Relaxed point defects in SiC (F-43m)

Each is one defect in a periodic cell, named by the atoms that it adds and removes. Nearby atoms may have rearranged, and its site needn't be the most stable one. Unless it was free, the lattice is the bulk crystal's, which may come from another functional.

Sb in place of one C atom (C35SbSi36, charge +1), relaxed in r2SCAN:
72
Lattice="0 -4.3563 8.7126 8.7126 0 4.3563 -4.3563 8.7126 0" pbc="T T T"
Sb 1.089 1.088 1.089
C -1.158 3.345 1.089
Si -2.229 4.409 2.187
Si 0.042 6.478 2.177
Si 2.422 -0.242 2.422
Si -0.237 2.427 2.416
C 1.087 -1.154 3.343
C -1.148 1.098 3.339
C 3.343 1.092 3.333
C 1.094 3.341 3.329
C -1.091 5.443 3.284
C 3.263 5.437 3.261
C 1.092 7.608 3.265
Si -0.001 0.009 4.376
Si 4.414 0.002 4.399
Si 2.187 2.196 4.364
Si 6.52 2.189 4.357
Si -0.004 4.388 4.409
Si 4.352 4.362 4.355
Si -2.178 6.494 4.414
Si 2.149 6.485 4.352
C 3.284 -1.086 5.448
C 1.09 1.12 5.42
C 3.277 3.275 5.448
C 5.417 5.471 5.446
C 3.197 7.563 5.449
C 5.474 1.101 5.47
C -1.095 3.271 5.456
C -3.278 5.421 5.474
C 1.096 5.438 5.455
Si -0.008 -2.177 6.519
Si 6.535 0.011 6.545
Si 2.187 0.054 6.484
Si -0.002 2.185 6.531
Si 4.367 2.195 6.537
Si -2.186 4.347 6.535
Si 2.184 4.353 6.541
Si 0.05 6.539 6.505
Si 4.341 6.529 6.543
C 1.089 -1.018 7.546
C 5.455 -1.082 7.62
C -1.09 1.091 7.616
C 3.28 1.098 7.609
C -3.276 3.193 7.563
C 1.09 3.259 7.617
C 5.438 3.282 7.636
C -1.03 5.443 7.554
C 3.26 5.444 7.633
Si 2.416 -1.935 8.469
Si 6.531 -2.174 8.708
Si 0.001 0.017 8.703
Si 4.404 0.04 8.699
Si -2.185 2.16 8.711
Si 2.18 2.17 8.698
Si 0.007 4.35 8.697
Si 4.343 4.356 8.722
Si 6.497 2.192 8.759
C 5.42 -3.266 9.773
C 7.616 -1.088 9.8
C 3.341 -1.026 9.795
C 1.114 1.061 9.791
C 5.448 1.088 9.802
C -1.023 3.192 9.799
C 3.253 3.256 9.793
Si 2.127 4.35 10.839
Si 4.376 -2.175 10.884
Si 2.189 0.003 10.883
Si 6.536 0.002 10.891
Si 4.342 2.133 10.853
C 7.546 -3.266 11.909
C 5.444 -1.081 11.979
Si 4.11 4.119 12.829

Sb in place of one C atom (C35SbSi36, atomic moments summing to 0.2 μB), loosely relaxed in HSE06:
72
Lattice="0 -4.3563 8.7126 8.7126 0 4.3563 -4.3563 8.7126 0" pbc="T T T"
Sb 1.092 1.08 1.09
C -1.157 3.344 1.086
Si -2.225 4.404 2.191
Si 0.039 6.484 2.183
Si 2.432 -0.254 2.433
Si -0.241 2.433 2.421
C 1.083 -1.154 3.341
C -1.147 1.097 3.34
C 3.341 1.096 3.333
C 1.097 3.339 3.327
C -1.091 5.443 3.283
C 3.264 5.437 3.262
C 1.092 7.609 3.264
Si 2.151 6.49 4.347
Si -0.002 0.006 4.37
Si 4.409 -0.002 4.393
Si 2.189 2.2 4.359
Si 6.524 2.192 4.354
Si -0.007 4.384 4.402
Si 4.35 4.358 4.351
Si -2.175 6.5 4.407
C 3.282 -1.086 5.449
C 1.09 1.12 5.421
C 3.276 3.275 5.449
C 5.417 5.47 5.446
C 5.475 1.1 5.47
C -1.094 3.271 5.457
C -3.276 5.422 5.473
C 1.094 5.439 5.453
C 3.199 7.562 5.451
Si -0.009 -2.174 6.524
Si 2.188 0.049 6.49
Si 6.54 0.007 6.549
Si -0.004 2.188 6.536
Si 4.366 2.197 6.54
Si -2.184 4.345 6.54
Si 2.185 4.351 6.544
Si 0.047 6.544 6.509
Si 4.34 6.534 6.546
C 1.085 -1.021 7.548
C 5.456 -1.082 7.619
C -1.09 1.091 7.616
C 3.278 1.1 7.61
C -3.274 3.194 7.564
C 1.091 3.26 7.618
C 5.438 3.28 7.635
C -1.032 5.441 7.554
C 3.26 5.443 7.632
Si 2.421 -1.93 8.463
Si 6.532 -2.171 8.705
Si -0.001 0.012 8.702
Si 4.4 0.037 8.695
Si -2.183 2.166 8.708
Si 2.181 2.174 8.696
Si 0.001 4.347 8.694
Si 4.342 4.353 8.718
Si 6.5 2.196 8.755
C 5.418 -3.266 9.773
C 7.617 -1.088 9.8
C 3.34 -1.026 9.796
C 1.114 1.062 9.792
C 5.448 1.088 9.802
C -1.025 3.192 9.796
C 3.253 3.257 9.792
Si 2.13 4.347 10.844
Si 4.371 -2.17 10.888
Si 2.192 -0.003 10.886
Si 6.538 -0.002 10.895
Si 4.339 2.138 10.857
C 7.548 -3.264 11.909
C 5.445 -1.082 11.98
Si 4.103 4.112 12.822

V in place of one Si atom (C36Si35V, charge -1, atomic moments summing to 1.8 μB), loosely relaxed in r2SCAN:
72
Lattice="0 -4.3563 8.7126 8.7126 0 4.3563 -4.3563 8.7126 0" pbc="T T T"
V -4.349 8.705 0.001
C -1.087 3.268 1.092
C 1.169 1.17 1.167
Si 2.191 0.017 2.189
Si 0.019 2.189 2.183
Si -2.176 4.356 2.178
Si 2.183 4.363 2.184
Si 0.001 6.537 2.18
C 1.096 -1.089 3.266
C -1.087 1.096 3.258
C 3.291 1.092 3.289
C 1.095 3.286 3.281
C -1.089 5.446 3.267
C 3.264 5.453 3.27
C 1.09 7.619 3.269
Si 0.002 0.009 4.341
Si 6.53 2.189 4.344
Si 4.372 0.003 4.366
Si -2.173 2.175 4.352
Si 2.185 2.186 4.357
Si 0.001 4.355 4.357
Si 4.351 4.373 4.359
Si -2.179 6.535 4.357
Si 2.168 6.529 4.375
C 3.27 -1.089 5.444
C 1.095 1.09 5.439
C -1.077 3.261 5.426
C -3.264 5.443 5.445
C 5.451 1.095 5.453
C 3.268 3.276 5.452
C 1.07 5.431 5.452
C 5.449 5.447 5.451
C 3.194 7.547 5.525
Si -0.012 -2.168 6.522
Si 4.351 -2.182 6.538
Si 2.179 -0.001 6.532
Si 6.532 -0.01 6.539
Si 0 2.172 6.529
Si 4.358 2.181 6.534
Si -2.174 4.338 6.523
Si 2.173 4.359 6.541
Si 4.345 6.525 6.55
C -3.192 3.188 7.55
C 1.099 -1.095 7.618
C 5.425 -1.091 7.628
C -1.068 1.064 7.621
C 3.264 1.093 7.621
C 1.082 3.262 7.624
C 5.446 3.266 7.627
C -1.101 5.442 7.616
C 3.266 5.424 7.648
Si 2.187 -2.171 8.727
Si 6.525 -2.178 8.71
Si 0.01 -0.015 8.712
Si 4.355 0.001 8.71
Si -2.166 2.163 8.698
Si 2.175 2.178 8.716
Si 4.357 4.347 8.728
Si -0.018 4.355 8.706
C 5.42 -3.268 9.785
C 3.277 -1.066 9.802
C 7.622 -1.072 9.775
C 1.088 1.086 9.803
C 5.446 1.079 9.78
C -1.093 3.26 9.803
C 3.263 3.258 9.808
Si 4.354 -2.168 10.89
Si 6.534 0.002 10.882
Si 4.369 2.168 10.882
Si 2.167 4.37 10.885
C 7.546 -3.186 11.901
C 5.429 -1.066 11.98

V in place of one Si atom (C36Si35V, charge -3, atomic moments summing to 2.3 μB), loosely relaxed in r2SCAN:
72
Lattice="0 -4.3563 8.7126 8.7126 0 4.3563 -4.3563 8.7126 0" pbc="T T T"
C -1.087 3.27 1.09
C 1.186 1.174 1.174
Si 2.195 0.014 2.185
Si 0.014 2.183 2.173
Si -2.171 4.355 2.175
Si 2.188 4.361 2.188
Si -0.005 6.538 2.18
C 1.093 -1.095 3.263
C -1.085 1.094 3.257
C 3.29 1.092 3.289
C 1.094 3.283 3.28
C -1.09 5.443 3.267
C 3.261 5.452 3.272
C 1.084 7.616 3.273
Si -0.004 0.005 4.339
Si -2.168 2.172 4.35
Si 6.537 2.188 4.348
Si 4.365 0.001 4.367
Si 2.19 2.189 4.357
Si -0.004 4.353 4.355
Si 4.345 4.375 4.36
Si -2.176 6.534 4.357
Si 2.179 6.535 4.377
C 3.268 -1.093 5.445
C 1.095 1.086 5.435
C -1.078 3.257 5.423
C -3.263 5.442 5.448
C 1.068 5.43 5.447
C 5.445 1.094 5.453
C 3.267 3.276 5.454
C 5.451 5.447 5.451
C 3.186 7.547 5.526
Si -0.02 -2.169 6.525
Si 4.35 -2.182 6.538
Si 2.183 -0.002 6.533
Si 6.538 -0.012 6.533
Si -0.002 2.173 6.526
Si 4.352 2.182 6.537
Si -2.168 4.335 6.531
Si 2.178 4.362 6.54
Si 4.333 6.529 6.539
C -3.178 3.178 7.543
C 1.099 -1.096 7.617
C 5.423 -1.089 7.63
C -1.064 1.065 7.619
C 3.261 1.091 7.622
C 1.084 3.261 7.621
C 5.447 3.267 7.627
C -1.097 5.443 7.62
C 3.267 5.427 7.649
Si 2.191 -2.171 8.729
Si 6.528 -2.176 8.71
Si 0.007 -0.013 8.711
Si 4.351 0.002 8.711
Si -2.163 2.168 8.696
Si 2.181 2.181 8.716
Si 4.35 4.348 8.727
Si -0.017 4.355 8.704
C 5.422 -3.269 9.785
C 3.28 -1.067 9.806
C 7.62 -1.072 9.776
C 1.091 1.086 9.804
C 5.443 1.08 9.779
C -1.088 3.259 9.8
C 3.264 3.257 9.808
Si 4.354 -2.166 10.895
Si 6.537 0.004 10.884
Si 4.366 2.174 10.895
Si 2.172 4.366 10.892
C 7.532 -3.178 11.896
C 5.431 -1.062 11.984
V 8.709 -4.349 13.062

V in place of one Si atom (C36Si35V, charge -2, atomic moments summing to 2 μB), loosely relaxed in r2SCAN:
72
Lattice="0 -4.3563 8.7126 8.7126 0 4.3563 -4.3563 8.7126 0" pbc="T T T"
C -1.088 3.266 1.091
C 1.181 1.166 1.167
Si 2.194 0.014 2.184
Si 0.022 2.184 2.177
Si -2.176 4.356 2.177
Si 2.184 4.365 2.183
Si 0 6.536 2.18
C 1.095 -1.091 3.265
C -1.085 1.094 3.257
C 3.289 1.092 3.289
C 1.098 3.284 3.278
C -1.088 5.444 3.267
C 3.261 5.456 3.272
C 1.085 7.62 3.269
Si 0.002 0.008 4.342
Si 6.528 2.188 4.344
Si 4.369 0.004 4.367
Si -2.171 2.174 4.351
Si 2.187 2.185 4.358
Si 0.003 4.353 4.355
Si 4.351 4.378 4.359
Si -2.178 6.534 4.356
Si 2.165 6.533 4.376
C 3.27 -1.091 5.445
C 1.096 1.088 5.438
C -1.076 3.259 5.424
C -3.264 5.442 5.446
C 1.07 5.429 5.45
C 5.446 1.097 5.453
C 3.269 3.277 5.452
C 5.45 5.448 5.452
C 3.182 7.549 5.525
Si -0.014 -2.174 6.527
Si 2.179 -0.002 6.533
Si 6.527 -0.007 6.538
Si 0 2.17 6.528
Si 4.357 2.181 6.536
Si -2.171 4.339 6.528
Si 2.173 4.359 6.541
Si -0.003 6.53 6.538
Si 4.344 6.529 6.544
C -3.18 3.188 7.55
C 1.098 -1.098 7.617
C 5.426 -1.09 7.633
C -1.066 1.065 7.623
C 3.263 1.092 7.621
C 1.084 3.26 7.622
C 5.446 3.268 7.628
C -1.095 5.442 7.615
C 3.266 5.427 7.645
Si 2.188 -2.177 8.726
Si 6.525 -2.178 8.713
Si 0.011 -0.014 8.711
Si 4.354 0.003 8.712
Si -2.165 2.168 8.698
Si 2.175 2.177 8.716
Si 4.354 4.35 8.728
Si -0.014 4.356 8.703
C 5.419 -3.267 9.783
C 3.277 -1.067 9.803
C 7.623 -1.073 9.779
C 1.088 1.085 9.803
C 5.447 1.08 9.781
C -1.086 3.259 9.8
C 3.262 3.259 9.81
Si 4.355 -2.168 10.892
Si 6.535 0.005 10.885
Si 4.371 2.169 10.887
Si 2.162 4.372 10.886
C 7.534 -3.187 11.901
C 5.43 -1.061 11.982
V 4.357 4.351 13.066

V in place of one Si atom (C36Si35V, atomic moments summing to 0.9 μB), loosely relaxed in r2SCAN:
72
Lattice="0 -4.3563 8.7126 8.7126 0 4.3563 -4.3563 8.7126 0" pbc="T T T"
V -4.354 8.706 0.006
C -1.092 3.267 1.09
C 1.132 1.129 1.161
Si 2.198 -0.004 2.198
Si -0.002 2.196 2.195
Si -2.18 4.355 2.182
Si 2.175 4.356 2.186
Si 0.001 6.53 2.182
C 1.093 -1.092 3.272
C -1.091 1.093 3.267
C 3.281 1.089 3.285
C 1.091 3.277 3.284
C -1.091 5.443 3.269
C 3.263 5.443 3.275
C 1.089 7.617 3.273
Si 0.001 0.005 4.352
Si 4.364 -0.001 4.367
Si 2.182 2.181 4.363
Si 6.534 2.18 4.355
Si 0.001 4.36 4.36
Si 4.354 4.357 4.36
Si -2.176 6.533 4.36
Si 2.175 6.531 4.366
C 3.268 -1.091 5.448
C 1.091 1.087 5.444
C 5.448 1.092 5.45
C -1.083 3.262 5.432
C -3.267 5.443 5.443
C 5.445 5.443 5.449
C 3.269 3.269 5.453
C 1.085 5.445 5.455
C 3.226 7.583 5.519
Si 0.002 -2.163 6.519
Si 4.352 -2.178 6.54
Si 2.178 -0.002 6.535
Si -0.001 2.175 6.531
Si 4.355 2.177 6.538
Si -2.166 4.357 6.52
Si 2.175 4.354 6.541
Si 6.517 0.003 6.554
Si 4.36 6.515 6.559
C 1.09 -1.092 7.625
C 5.429 -1.093 7.635
C -1.087 1.082 7.623
C 3.263 1.087 7.624
C -3.23 3.223 7.56
C 1.081 3.263 7.624
C 5.444 3.263 7.627
C -1.097 5.444 7.623
C 3.263 5.429 7.643
Si 2.176 -2.179 8.717
Si 6.527 -2.179 8.716
Si -0.001 -0.005 8.713
Si 4.344 -0.007 8.716
Si -2.178 2.172 8.712
Si 2.171 2.172 8.711
Si 6.533 2.175 8.714
Si 4.355 4.346 8.721
Si -0.011 4.352 8.709
C 5.427 -3.27 9.792
C 3.262 -1.087 9.807
C 7.621 -1.079 9.788
C 1.086 1.083 9.804
C 5.44 1.077 9.791
C -1.091 3.257 9.803
C 3.259 3.256 9.802
Si 4.354 -2.177 10.893
Si 6.532 0 10.887
Si 4.347 2.156 10.877
Si 2.158 4.35 10.877
C 7.582 -3.231 11.914
C 5.441 -1.085 11.982

V in place of one Si atom (C72Si71V, charge +1), relaxed in r2SCAN:
144
Lattice="-8.7126 -6.5345 6.5345 -8.7126 -6.5345 -6.5345 8.7126 -6.5345 6.5345" pbc="T T T"
Si -6.518 -6.554 -4.339
C -7.621 -7.627 -3.261
C -5.443 -5.448 -3.266
Si -10.888 -8.71 -2.178
Si -6.529 -8.72 -2.169
Si -8.712 -6.535 -2.171
Si -4.354 -6.542 -2.175
C -11.977 -9.799 -1.093
C -7.623 -9.803 -1.086
C -3.269 -9.801 -1.087
C -9.801 -7.623 -1.089
C -5.445 -7.625 -1.086
C -3.268 -5.448 -1.091
Si -10.89 -10.892 -0.003
Si -6.535 -10.892 0.003
Si -2.195 -10.875 0.02
Si -8.713 -8.714 0
Si -4.359 -8.71 0.007
Si 0 -8.706 0
Si -6.535 -6.535 0
Si -2.178 -6.535 0
Si -4.359 -4.36 -0.007
Si 0 -4.363 0
Si -2.195 -2.195 -0.02
V 0.001 -0.001 0
C -11.979 -11.981 1.088
C -7.624 -11.98 1.089
C -3.274 -11.976 1.093
C 1.112 -11.958 1.111
C -9.802 -9.803 1.087
C -5.448 -9.799 1.092
C -1.092 -9.796 1.092
C -7.624 -7.623 1.089
C -3.268 -7.621 1.091
C 1.088 -7.624 1.088
C -5.445 -5.444 1.086
C -1.089 -5.445 1.088
C -3.269 -3.269 1.087
C 1.092 -3.273 1.092
C -1.113 -1.111 1.111
Si -10.89 -13.072 2.177
Si -6.535 -13.066 2.177
Si -2.195 -13.049 2.196
Si -13.068 -10.895 2.174
Si -8.716 -10.895 2.174
Si -4.365 -10.883 2.185
Si -0.018 -10.874 2.195
Si -10.896 -8.719 2.169
Si -6.537 -8.71 2.177
Si -2.183 -8.704 2.185
Si 2.176 -8.712 2.175
Si -8.712 -6.535 2.171
Si -4.354 -6.528 2.175
Si 0 -6.535 2.179
Si -2.176 -4.357 2.175
Si 2.183 -4.365 2.185
Si 0.018 -2.195 2.195
C -11.977 -14.162 3.27
C -7.623 -14.156 3.265
C -3.269 -14.156 3.269
C -9.802 -11.982 3.265
C -5.448 -11.977 3.27
C -1.091 -11.977 3.273
C -11.982 -9.805 3.264
C -7.624 -9.804 3.266
C -3.269 -9.799 3.271
C 1.088 -9.8 3.268
C -9.804 -7.627 3.261
C -5.443 -7.622 3.266
C -1.09 -7.621 3.269
C 3.264 -7.627 3.264
C -3.264 -5.442 3.265
C 1.09 -5.448 3.269
C -1.088 -3.269 3.268
C 3.27 -3.271 3.271
Si -6.529 -15.238 4.349
Si -10.896 -10.9 4.349
Si -8.731 -8.73 4.339
Si 4.348 -8.72 4.349
Si -6.517 -6.514 4.339
Si -4.348 -4.349 4.349
Si -10.888 -15.247 4.359
Si -8.712 -13.069 4.355
Si -4.359 -13.062 4.359
Si -6.537 -10.892 4.359
Si -2.183 -10.884 4.365
Si 2.175 -10.894 4.357
Si -4.355 -8.709 4.36
Si -0.004 -8.709 4.36
Si -2.178 -6.532 4.357
Si 2.178 -6.537 4.357
Si 0.004 -4.36 4.36
Si 4.356 -4.361 4.36
C -7.621 -16.331 5.442
C -9.801 -14.158 5.446
C -5.445 -14.156 5.443
C -7.624 -11.98 5.446
C -3.268 -11.978 5.448
C 1.089 -11.981 5.445
C -9.804 -9.807 5.442
C -5.443 -9.803 5.447
C -1.09 -9.8 5.448
C 3.264 -9.804 5.442
C -7.599 -7.645 5.422
C -3.266 -7.622 5.447
C 1.088 -7.624 5.445
C 5.439 -7.627 5.442
C -5.438 -5.442 5.442
C -1.088 -5.445 5.445
C 3.267 -5.447 5.447
Si -6.517 -17.409 6.514
Si -4.354 -15.244 6.527
Si -6.535 -13.069 6.534
Si -2.178 -13.069 6.534
Si -4.353 -10.894 6.542
Si 0 -10.889 6.534
Si -2.178 -8.712 6.537
Si 2.178 -8.712 6.531
Si -4.35 -6.534 6.535
Si 0 -6.535 6.534
Si 4.351 -6.535 6.534
Si -6.517 -8.729 6.554
C -5.444 -16.335 7.621
C -3.268 -14.16 7.621
C -5.445 -11.983 7.625
C -1.088 -11.98 7.623
C -3.264 -9.804 7.627
C 1.09 -9.8 7.621
C -5.439 -7.627 7.627
C -1.088 -7.624 7.624
C 3.267 -7.622 7.622
Si -4.359 -13.076 8.709
Si -2.175 -10.894 8.712
Si 2.183 -10.884 8.703
Si -4.348 -8.72 8.72
Si 0.004 -8.709 8.709
Si 4.356 -8.709 8.708
C -3.269 -11.983 9.8
C 1.092 -11.977 9.795
C -1.088 -9.801 9.8
C 3.27 -9.798 9.798
Si -2.195 -13.089 10.874
Si 0.019 -10.875 10.874
C -1.112 -11.959 11.958

V in place of one Si atom (C36Si35V, atomic moments summing to 1 μB), relaxed in HSE06:
72
Lattice="0 -4.3563 8.7126 8.7126 0 4.3563 -4.3563 8.7126 0" pbc="T T T"
C 1.141 1.132 1.143
C -1.087 3.267 1.088
Si 2.195 -0.001 2.192
Si 0.002 2.19 2.19
Si -2.177 4.356 2.18
Si 2.18 4.356 2.18
Si 0.002 6.532 2.178
C 1.094 -1.089 3.271
C -1.09 1.094 3.267
C 3.28 1.089 3.279
C 1.093 3.277 3.276
C -1.088 5.444 3.266
C 3.267 5.446 3.27
C 1.088 7.622 3.266
Si 0.003 0.006 4.352
Si 4.362 0.001 4.362
Si -2.177 2.179 4.356
Si 2.182 2.181 4.359
Si 6.525 2.188 4.358
Si 0.001 4.356 4.356
Si 4.354 4.361 4.359
Si -2.175 6.534 4.357
Si 2.168 6.527 4.357
C 3.27 -1.091 5.445
C 1.092 1.089 5.444
C 5.446 1.09 5.45
C -1.082 3.264 5.435
C 3.268 3.269 5.448
C -3.264 5.444 5.441
C 1.084 5.44 5.449
C 5.446 5.445 5.448
C 3.225 7.585 5.497
Si 0.004 -2.167 6.519
Si 4.357 -2.177 6.535
Si 2.181 0 6.532
Si 6.526 0.004 6.547
Si 0.002 2.177 6.532
Si 4.356 2.18 6.536
Si -2.168 4.357 6.521
Si 2.178 4.356 6.537
Si 4.361 6.525 6.55
C 1.093 -1.092 7.621
C 5.436 -1.091 7.629
C -1.08 1.08 7.623
C 3.267 1.088 7.622
C -3.221 3.225 7.575
C 1.087 3.265 7.622
C 5.446 3.266 7.624
C -1.09 5.444 7.617
C 3.267 5.436 7.634
V 0.003 -4.353 8.712
Si 2.191 -2.17 8.71
Si 6.532 -2.178 8.712
Si 0.007 -0.004 8.712
Si 4.355 -0.001 8.711
Si -2.166 2.168 8.716
Si 2.178 2.175 8.71
Si -0.004 4.355 8.707
Si 4.357 4.351 8.717
C 5.433 -3.268 9.791
C 3.275 -1.08 9.803
C 7.624 -1.079 9.79
C 1.091 1.087 9.802
C 5.446 1.083 9.794
C -1.086 3.264 9.802
C 3.264 3.261 9.8
Si 4.357 -2.176 10.891
Si 6.536 0.002 10.889
Si 4.355 2.166 10.88
Si 2.165 4.354 10.877
C 7.576 -3.225 11.926
C 5.438 -1.079 11.98

V in place of one Si atom (C36Si35V, charge -1, atomic moments summing to 1.8 μB), loosely relaxed in HSE06:
72
Lattice="0 -4.3563 8.7126 8.7126 0 4.3563 -4.3563 8.7126 0" pbc="T T T"
C -1.085 3.27 1.087
C 1.172 1.169 1.168
Si 2.188 0.012 2.186
Si 0.02 2.19 2.182
Si -2.175 4.358 2.175
Si 2.183 4.359 2.182
Si 0.001 6.536 2.179
C 1.09 -1.089 3.268
C -1.084 1.096 3.258
C 3.285 1.09 3.283
C 1.093 3.286 3.283
C -1.087 5.444 3.269
C 3.26 5.448 3.273
C 1.087 7.625 3.27
Si 0 0.008 4.343
Si 6.529 2.191 4.341
Si 4.364 0.003 4.365
Si -2.173 2.175 4.35
Si 2.183 2.182 4.357
Si 0.002 4.355 4.36
Si 4.35 4.368 4.358
Si -2.18 6.534 4.356
Si 2.168 6.53 4.373
C 3.268 -1.092 5.446
C 1.093 1.088 5.442
C 5.451 1.09 5.448
C -1.08 3.261 5.429
C 3.268 3.269 5.449
C -3.271 5.443 5.441
C 5.444 5.444 5.449
C 1.073 5.432 5.452
C 3.19 7.548 5.524
Si -0.015 -2.171 6.526
Si 4.353 -2.181 6.54
Si 2.179 -0.002 6.534
Si 6.53 -0.012 6.544
Si 0.001 2.174 6.531
Si 4.361 2.179 6.535
Si -2.176 4.343 6.525
Si 2.176 4.354 6.54
Si 4.344 6.529 6.543
C -3.19 3.186 7.545
C 1.093 -1.092 7.621
C 5.427 -1.092 7.634
C -1.074 1.074 7.623
C 3.268 1.089 7.621
C 1.086 3.262 7.624
C 5.448 3.268 7.624
C -1.096 5.442 7.619
C 3.267 5.428 7.64
Si 2.187 -2.171 8.724
Si 6.531 -2.178 8.712
Si 0.007 -0.006 8.71
Si 4.358 0 8.714
Si -2.171 2.171 8.704
Si 2.18 2.177 8.714
Si 4.352 4.348 8.72
V -4.353 4.354 8.713
Si -0.01 4.357 8.705
C 5.424 -3.267 9.785
C 3.28 -1.071 9.801
C 7.626 -1.072 9.781
C 1.091 1.088 9.803
C 5.449 1.079 9.784
C -1.086 3.266 9.801
C 3.266 3.26 9.807
Si 4.357 -2.171 10.892
Si 6.536 0.002 10.885
Si 4.367 2.166 10.887
Si 2.169 4.371 10.884
C 7.545 -3.19 11.903
C 5.43 -1.066 11.981

V in place of one Si atom (C36Si35V, charge -3, atomic moments summing to 2.2 μB), loosely relaxed in HSE06:
72
Lattice="0 -4.3563 8.7126 8.7126 0 4.3563 -4.3563 8.7126 0" pbc="T T T"
C -1.087 3.272 1.093
C 1.182 1.173 1.168
Si 2.19 0.018 2.178
Si 0.015 2.179 2.171
Si -2.173 4.36 2.177
Si 2.189 4.357 2.183
Si -0.002 6.536 2.181
C 1.096 -1.084 3.27
C -1.085 1.1 3.264
C 3.287 1.09 3.284
C 1.091 3.286 3.279
C -1.088 5.444 3.271
C 3.26 5.448 3.271
C 1.082 7.626 3.268
Si -0.003 0.013 4.343
Si 6.54 2.187 4.345
Si 4.364 0.005 4.365
V 8.701 0.002 4.357
Si -2.17 2.176 4.358
Si 2.185 2.185 4.351
Si -0.001 4.356 4.358
Si 4.345 4.37 4.355
Si -2.178 6.535 4.359
Si 2.177 6.538 4.371
C 3.269 -1.09 5.445
C 1.095 1.092 5.443
C -1.078 3.266 5.428
C 3.265 3.27 5.448
C -3.269 5.442 5.443
C 1.073 5.432 5.449
C 5.448 1.093 5.451
C 5.444 5.442 5.45
C 3.18 7.534 5.533
Si -0.02 -2.17 6.526
Si 4.353 -2.18 6.537
Si 2.179 -0.004 6.535
Si 6.545 -0.007 6.534
Si -0.009 2.172 6.532
Si 4.355 2.18 6.533
Si -2.177 4.338 6.534
Si 2.178 4.355 6.539
Si 4.342 6.533 6.544
C -3.181 3.177 7.547
C 1.097 -1.097 7.623
C 5.43 -1.089 7.629
C -1.073 1.067 7.627
C 3.266 1.087 7.62
C 1.083 3.259 7.622
C 5.447 3.265 7.625
C -1.091 5.44 7.615
C 3.267 5.427 7.641
Si 2.194 -2.178 8.727
Si 6.534 -2.177 8.711
Si 0.004 -0.011 8.711
Si 4.358 0.002 8.71
Si -2.17 2.172 8.703
Si 2.181 2.175 8.713
Si 4.349 4.348 8.722
Si -0.015 4.355 8.704
C 5.426 -3.272 9.782
C 3.283 -1.069 9.799
C 7.625 -1.071 9.776
C 1.091 1.084 9.804
C 5.444 1.08 9.785
C -1.084 3.262 9.803
C 3.262 3.257 9.802
Si 4.355 -2.171 10.889
Si 6.537 0.001 10.888
Si 4.364 2.176 10.896
Si 2.178 4.37 10.891
C 7.535 -3.178 11.896
C 5.428 -1.068 11.983

V in place of one Si atom (C36Si35V, charge -2, atomic moments summing to 2 μB), relaxed in HSE06:
72
Lattice="0 -4.3563 8.7126 8.7126 0 4.3563 -4.3563 8.7126 0" pbc="T T T"
C -1.087 3.268 1.089
C 1.179 1.168 1.167
Si 2.19 0.017 2.182
Si 0.021 2.185 2.179
Si -2.178 4.359 2.176
Si 2.183 4.359 2.183
Si 0 6.535 2.179
C 1.094 -1.088 3.267
C -1.085 1.097 3.26
C 3.287 1.09 3.288
C 1.09 3.287 3.281
C -1.09 5.445 3.268
C 3.261 5.448 3.271
C 1.082 7.623 3.269
Si 0 0.009 4.343
Si 6.527 2.187 4.343
Si 4.364 0.004 4.367
Si -2.172 2.177 4.353
Si 2.181 2.182 4.354
Si -0.001 4.357 4.359
Si 4.351 4.37 4.356
Si -2.182 6.533 4.358
Si 2.167 6.532 4.371
C 3.267 -1.092 5.448
C 1.092 1.089 5.442
C -1.079 3.263 5.43
C 3.266 3.27 5.448
C -3.271 5.442 5.445
C 1.073 5.431 5.449
C 5.444 5.444 5.449
C 5.449 1.09 5.451
C 3.182 7.544 5.52
Si -0.015 -2.175 6.53
Si 2.176 -0.001 6.534
Si 6.535 -0.011 6.537
Si 0 2.174 6.532
Si 4.359 2.178 6.532
Si -2.176 4.344 6.532
Si 2.174 4.357 6.538
Si -0.001 6.53 6.539
Si 4.344 6.532 6.542
C -3.179 3.184 7.549
C 1.096 -1.096 7.623
C 5.429 -1.087 7.632
C -1.07 1.07 7.624
C 3.266 1.089 7.621
C 1.086 3.263 7.624
C 5.447 3.265 7.623
C -1.091 5.442 7.617
C 3.268 5.428 7.639
V 0.002 -4.355 8.712
Si 2.19 -2.178 8.727
Si 6.53 -2.177 8.709
Si 0.009 -0.008 8.71
Si 4.36 0.004 8.714
Si -2.168 2.171 8.703
Si 2.178 2.175 8.715
Si 4.354 4.35 8.721
Si -0.01 4.36 8.705
C 5.428 -3.268 9.783
C 3.28 -1.067 9.801
C 7.626 -1.074 9.781
C 1.091 1.086 9.804
C 5.448 1.082 9.785
C -1.084 3.265 9.803
C 3.265 3.26 9.805
Si 4.355 -2.174 10.889
Si 6.536 0.004 10.886
Si 4.369 2.171 10.892
Si 2.167 4.369 10.888
C 7.534 -3.189 11.901
C 5.431 -1.066 11.979
